Relaxed structures from a DFT study of a free-standing 0.75 nm thick (100) film of RuAl (Pm-3m); 5 atomic layers, both faces Al-terminated, with 5.6 O atoms/nm² adsorbed in an ordered layer on the top face

They can include metastable forms, forms that only their symmetry keeps from distorting, and reference structures, such as a clean host or a free molecule. Many lattices were held, and may come from another functional.

A film (6 Al, 1 O and 4 Ru atoms), relaxed in PBEsol:
11
Lattice="2.983 2.983 0 -2.983 2.983 0 0 0 21" pbc="T T F"
Al -1.484 1.535 7.708
Al 1.499 1.541 7.708
Ru 0.008 3.03 8.95
Ru 0.006 0.046 8.966
Al 1.499 1.527 10.49
Al -1.484 1.551 10.49
Ru -0.018 0.048 11.921
Ru 0.034 3.032 12.026
Al 1.441 1.461 13.382
Al -1.542 1.62 13.381
O -2.391 3.031 14.231

A film (6 Al, 1 O and 4 Ru atoms), relaxed in r2SCAN:
11
Lattice="2.983 2.983 0 -2.983 2.983 0 0 0 21" pbc="T T F"
Al -1.487 1.487 7.665
Al -1.487 4.47 7.665
Ru 0.005 2.982 8.897
Ru 0.005 5.959 8.912
Al -1.47 1.494 10.446
Al 1.48 1.494 10.446
Ru 0.005 5.94 11.882
Ru 0.005 3.021 11.987
Al -1.394 1.433 13.338
Al 1.403 1.433 13.338
O 0.005 0.642 14.214
